Relaxed structures: FrRbCu2Te2

In FrRbCu2Te2, one Cu atom in 12 (site 1 of 2) was replaced by Mn or Ag. All runs used one cell of 36 atoms, in which the atoms and the lattice relaxed.

FrRbCu2Te2 (Cm), relaxed in HSE06:
{"group": "Cm", "cell": {"a": 14.549, "b": 4.44, "c": 6.797, "beta": 103.41}, "sites": [["Cu", "2a", 0.3162, 0, 0.2245], ["Cu", "2a", 0.3836, 0.5, 0.3876], ["Fr", "2a", 0.0043, 0, 0.006], ["Rb", "2a", 0.1981, 0, 0.6107], ["Te", "2a", 0.2324, 0.5, 0.0859], ["Te", "2a", 0.4695, 0, 0.5205]]}

FrRbCu2Te2 (Cm), relaxed in PBEsol:
{"group": "Cm", "cell": {"a": 14.192, "b": 4.334, "c": 6.678, "beta": 103.63}, "sites": [["Cu", "2a", 0.1162, 0, 0.6151], ["Cu", "2a", 0.1836, 0.5, 0.7735], ["Fr", "2a", 0.4976, 0.5, 0.9948], ["Rb", "2a", 0.3002, 0.5, 0.389], ["Te", "2a", 0.0276, 0.5, 0.4763], ["Te", "2a", 0.2706, 0, 0.9162]]}

Mn substituting for Cu (site 1 of 2) in FrRbCu2Te2 (Cm), 1 in 12, spin-polarized, relaxed in HSE06:
36
Lattice="-5.6909 -6.6958 -6.6147 -5.6909 6.6958 -6.6147 8.9164 -6.6958 -6.6706" pbc="T T T"
Fr -2.407 -6.696 -19.826
Te -3.753 -4.467 -16.438
Rb -0.631 -6.696 -15.774
Fr 3.248 -8.881 -13.255
Fr 3.248 -4.51 -13.255
Fr -4.053 -2.208 -13.252
Fr -4.028 -6.696 -13.205
Te -0.835 -8.929 -12.668
Te -0.835 -4.463 -12.668
Te -8.17 -2.377 -12.668
Te -0.817 0 -12.696
Mn -7.188 0 -11.998
Cu 0.189 -6.696 -11.78
Cu 0.18 -2.231 -11.78
Cu 0.926 -8.927 -10.711
Cu 0.926 -4.465 -10.711
Cu -6.415 -2.276 -10.672
Cu 0.902 0 -10.704
Cu -6.415 2.276 -10.672
Te 2.019 -6.696 -9.892
Te -5.424 0 -9.866
Te -5.33 -4.457 -9.758
Te 1.937 -2.229 -9.823
Rb 5.118 -8.934 -9.221
Rb -2.101 -6.696 -9.225
Rb 5.118 -4.458 -9.221
Rb -2.153 -2.214 -9.24
Rb -2.153 2.214 -9.24
Fr 1.638 -4.488 -6.637
Te -2.479 -4.319 -6.053
Te -2.398 0 -6.036
Cu 5.871 -4.465 -5.165
Cu -1.395 -2.174 -5.08
Cu -1.395 2.174 -5.08
Cu -0.658 0 -4.004
Te 0.361 -2.239 -3.143

Mn substituting for Cu (site 1 of 2) in FrRbCu2Te2 (Cm), 1 in 12, spin-polarized, relaxed in PBEsol:
36
Lattice="-5.5431 -6.5183 -6.4817 -5.5431 6.5183 -6.4817 8.7213 -6.5183 -6.5677" pbc="T T T"
Fr -2.336 -6.518 -19.458
Te -3.594 -4.346 -16.111
Rb -0.559 -6.518 -15.5
Fr 3.178 -8.655 -13.009
Fr -3.925 -6.518 -12.963
Fr 3.178 -4.381 -13.009
Fr -3.94 -2.158 -12.991
Te -0.822 -8.693 -12.461
Te -0.822 -4.344 -12.461
Te -7.957 -2.269 -12.455
Te -0.809 0 -12.48
Mn -6.983 0 -11.667
Cu 0.207 -6.518 -11.556
Cu 0.203 -2.172 -11.555
Cu 0.916 -8.69 -10.528
Cu 0.916 -4.347 -10.528
Cu -6.237 -2.206 -10.477
Cu 0.906 0 -10.525
Cu -6.237 2.206 -10.477
Te 1.996 -6.518 -9.666
Te -5.214 0 -9.66
Te -5.161 -4.336 -9.555
Te 1.95 -2.173 -9.629
Rb 5.038 -8.695 -9.06
Rb -2.022 -6.518 -9.065
Rb 5.038 -4.342 -9.06
Rb -2.051 -2.158 -9.069
Rb -2.051 2.158 -9.069
Fr 1.603 -4.36 -6.51
Te -2.413 -4.25 -5.973
Te -2.378 0 -5.942
Cu 5.746 -4.346 -5.074
Cu -1.363 -2.13 -4.987
Cu -1.363 2.13 -4.987
Cu -0.645 0 -3.955
Te 0.382 -2.182 -3.073

Mn substituting for Cu (site 1 of 2) in FrRbCu2Te2 (Cm), 1 in 12, spin-polarized, relaxed in r2SCAN:
36
Lattice="-5.6795 -6.5978 -6.6105 -5.6795 6.5978 -6.6105 8.8732 -6.5978 -6.6445" pbc="T T T"
Fr -2.434 -6.598 -19.787
Te -3.756 -4.401 -16.411
Rb -0.641 -6.598 -15.753
Fr 3.204 -8.751 -13.223
Fr -4.046 -6.598 -13.184
Fr 3.204 -4.445 -13.223
Fr -4.066 -2.181 -13.225
Te -8.153 -2.333 -12.666
Te -0.835 0 -12.676
Te -0.855 -8.798 -12.644
Te -0.855 -4.397 -12.644
Mn -7.172 0 -11.938
Cu 0.175 -6.598 -11.731
Cu 0.17 -2.198 -11.734
Cu 0.894 -8.796 -10.706
Cu 0.894 -4.4 -10.706
Cu -6.412 -2.244 -10.683
Cu 0.875 0 -10.702
Cu -6.412 2.244 -10.683
Te 1.994 -6.598 -9.857
Te -5.408 0 -9.856
Te 1.924 -2.197 -9.801
Te -5.321 -4.392 -9.748
Rb 5.099 -8.803 -9.203
Rb -2.1 -6.598 -9.214
Rb 5.099 -4.392 -9.203
Rb -2.147 -2.179 -9.235
Rb -2.147 2.179 -9.235
Fr 1.613 -4.417 -6.615
Te -2.474 -4.265 -6.055
Te -2.408 0 -6.031
Cu 5.849 -4.4 -5.124
Cu -1.396 -2.145 -5.055
Cu -1.396 2.145 -5.055
Cu -0.675 0 -4.021
Te 0.358 -2.205 -3.138

Ag substituting for Cu (site 1 of 2) in FrRbCu2Te2 (Cm), 1 in 12, relaxed in HSE06:
36
Lattice="-5.7057 -6.7061 -6.6291 -5.7057 6.7061 -6.6291 8.8566 -6.7061 -6.6145" pbc="T T T"
Te -3.826 -4.472 -16.439
Rb -0.636 -6.706 -15.777
Fr 3.171 -8.906 -13.206
Fr -4.086 -6.706 -13.218
Fr 3.171 -4.506 -13.206
Fr -4.069 -2.252 -13.216
Fr -11.308 0 -13.196
Te -0.883 -8.943 -12.676
Te -0.883 -4.469 -12.676
Te -8.184 -2.416 -12.739
Te -0.87 0 -12.684
Ag -7.229 0 -11.944
Cu 0.101 -6.706 -11.754
Cu 0.121 -2.235 -11.767
Cu 0.83 -8.944 -10.675
Cu 0.83 -4.468 -10.675
Cu -6.427 -2.262 -10.69
Cu 0.852 0 -10.694
Cu -6.427 2.262 -10.69
Te 1.84 -6.706 -9.78
Te -5.354 -4.464 -9.776
Te 1.88 -2.234 -9.81
Te -5.405 0 -9.784
Rb 5.066 -8.928 -9.212
Rb -2.221 -6.706 -9.208
Rb 5.066 -4.484 -9.212
Rb -2.21 -2.191 -9.219
Rb -2.21 2.191 -9.219
Fr 1.637 -4.454 -6.587
Te -2.478 -4.29 -6.11
Te -2.454 0 -5.975
Cu 5.826 -4.471 -5.138
Cu -1.401 -2.189 -5.081
Cu -1.401 2.189 -5.081
Cu -0.674 0 -3.997
Te 0.352 -2.242 -3.147

Ag substituting for Cu (site 1 of 2) in FrRbCu2Te2 (Cm), 1 in 12, relaxed in PBEsol:
36
Lattice="-5.5539 -6.5461 -6.4884 -5.5539 6.5461 -6.4884 8.6633 -6.5461 -6.5103" pbc="T T T"
Te -3.66 -4.364 -16.093
Rb -0.576 -6.546 -15.485
Fr 3.098 -8.681 -12.964
Fr 3.098 -4.411 -12.964
Fr -3.963 -2.197 -12.953
Fr -3.975 -6.546 -12.948
Fr -11.024 0 -12.911
Te -8.005 -2.375 -12.49
Te -0.85 0 -12.458
Te -0.87 -8.73 -12.441
Te -0.87 -4.362 -12.441
Ag -7.034 0 -11.709
Cu 0.127 -6.546 -11.514
Cu 0.151 -2.182 -11.53
Cu 0.843 -8.73 -10.489
Cu 0.843 -4.362 -10.489
Cu -6.238 -2.208 -10.487
Cu 0.865 0 -10.507
Cu -6.238 2.208 -10.487
Te 1.86 -6.546 -9.577
Te 1.894 -2.182 -9.604
Te -5.224 0 -9.573
Te -5.17 -4.357 -9.548
Rb 4.991 -8.719 -9.047
Rb -2.125 -6.546 -9.018
Rb 4.991 -4.373 -9.047
Rb -2.115 -2.137 -9.047
Rb -2.115 2.137 -9.047
Fr 1.591 -4.349 -6.465
Te -2.451 -4.171 -6.001
Te -2.404 0 -5.885
Cu 5.705 -4.364 -5.042
Cu -1.346 -2.136 -4.967
Cu -1.346 2.136 -4.967
Cu -0.642 0 -3.934
Te 0.384 -2.189 -3.059

Ag substituting for Cu (site 1 of 2) in FrRbCu2Te2 (Cm), 1 in 12, relaxed in r2SCAN:
36
Lattice="-5.6973 -6.6162 -6.6274 -5.6973 6.6162 -6.6274 8.8135 -6.6162 -6.587" pbc="T T T"
Te -3.835 -4.411 -16.415
Rb -0.654 -6.616 -15.766
Fr 3.119 -8.778 -13.175
Fr -4.105 -6.616 -13.197
Fr 3.119 -4.455 -13.175
Fr -4.09 -2.221 -13.195
Fr -11.294 0 -13.185
Te -0.908 -8.823 -12.651
Te -0.908 -4.409 -12.651
Te -8.185 -2.404 -12.734
Te -0.889 0 -12.665
Ag -7.225 0 -11.937
Cu 0.084 -6.616 -11.706
Cu 0.108 -2.205 -11.722
Cu 0.798 -8.824 -10.673
Cu 0.798 -4.409 -10.673
Cu -6.431 -2.235 -10.703
Cu 0.822 0 -10.694
Cu -6.431 2.235 -10.703
Te 1.821 -6.616 -9.757
Te -5.344 -4.404 -9.763
Te 1.862 -2.205 -9.788
Te -5.403 0 -9.78
Rb 5.042 -8.809 -9.193
Rb -2.218 -6.616 -9.195
Rb 5.042 -4.423 -9.193
Rb -2.208 -2.155 -9.22
Rb -2.208 2.155 -9.22
Fr 1.607 -4.395 -6.568
Te -2.487 -4.212 -6.106
Te -2.455 0 -5.97
Cu 5.805 -4.411 -5.094
Cu -1.393 -2.156 -5.046
Cu -1.393 2.156 -5.046
Cu -0.683 0 -4.008
Te 0.353 -2.213 -3.135
